Relaxed crystal structures

LaY2Co (Pnma), relaxed in r2SCAN:
{"group": "Pnma", "cell": {"a": 6.963, "b": 9.587, "c": 6.558}, "sites": [["La", "4c", 0.0773, 0.25, 0.1255], ["Y", "8d", 0.1616, 0.0675, 0.6724], ["Co", "4c", 0.3704, 0.25, 0.9589]]}

Sc3Co (Pnma), relaxed in r2SCAN:
{"group": "Pnma", "cell": {"a": 6.388, "b": 8.603, "c": 5.874}, "sites": [["Sc", "4c", 0.0434, 0.25, 0.1203], ["Sc", "8d", 0.1762, 0.0628, 0.6785], ["Co", "4c", 0.3966, 0.25, 0.9688]]}

Sc2ZrCo (Pnma), relaxed in r2SCAN:
{"group": "Pnma", "cell": {"a": 6.314, "b": 8.774, "c": 5.82}, "sites": [["Zr", "4c", 0.0391, 0.25, 0.1246], ["Sc", "8d", 0.1767, 0.0639, 0.6787], ["Co", "4c", 0.3929, 0.25, 0.9685]]}

Sc10Zr2Co4N (P-1), no spin, relaxed in r2SCAN:
{"group": "P-1", "cell": {"a": 6.26, "b": 8.73, "c": 5.866, "alpha": 90.46, "beta": 91.13, "gamma": 89.98}, "sites": [["Sc", "2i", 0.0433, 0.2414, 0.1184], ["Zr", "2i", 0.4562, 0.7516, 0.6119], ["Sc", "2i", 0.1759, 0.0613, 0.6927], ["Sc", "2i", 0.3086, 0.9375, 0.1754], ["Sc", "2i", 0.8187, 0.5614, 0.3199], ["Sc", "2i", 0.6817, 0.4432, 0.8273], ["Co", "2i", 0.4128, 0.263, 0.9742], ["Co", "2i", 0.1023, 0.7461, 0.4699], ["N", "1a", 0, 0, 0]]}

Zr3Co (Pnma), relaxed in r2SCAN:
{"group": "Pnma", "cell": {"a": 6.146, "b": 9.144, "c": 5.732}, "sites": [["Zr", "4c", 0.0362, 0.25, 0.1558], ["Zr", "8d", 0.1805, 0.0636, 0.6687], ["Co", "4c", 0.3851, 0.25, 0.9222]]}

Zr3Co (Pnma), relaxed in BEEF-vdW:
{"group": "Pnma", "cell": {"a": 6.155, "b": 9.142, "c": 5.748}, "sites": [["Zr", "4c", 0.0357, 0.25, 0.1579], ["Zr", "8d", 0.1923, 0.0601, 0.6563], ["Co", "4c", 0.3885, 0.25, 0.912]]}

ScZr2Co (Pnma), relaxed in r2SCAN:
{"group": "Pnma", "cell": {"a": 6.199, "b": 9.069, "c": 5.743}, "sites": [["Sc", "4c", 0.0317, 0.25, 0.1455], ["Zr", "8d", 0.1717, 0.0637, 0.6807], ["Co", "4c", 0.3875, 0.25, 0.9204]]}

Th3Co (Pnma), relaxed in r2SCAN:
{"group": "Pnma", "cell": {"a": 6.937, "b": 9.901, "c": 6.283}, "sites": [["Th", "4c", 0.0581, 0.25, 0.1608], ["Th", "8d", 0.1736, 0.0698, 0.6558], ["Co", "4c", 0.3809, 0.25, 0.9121]]}

Th8N (Fm-3m), no spin, relaxed in r2SCAN:
{"group": "Fm-3m", "cell": {"a": 10.193}, "sites": [["Th", "24e", 0.2466, 0, 0], ["Th", "8c", 0.25, 0.25, 0.25], ["N", "4a", 0, 0, 0]]}
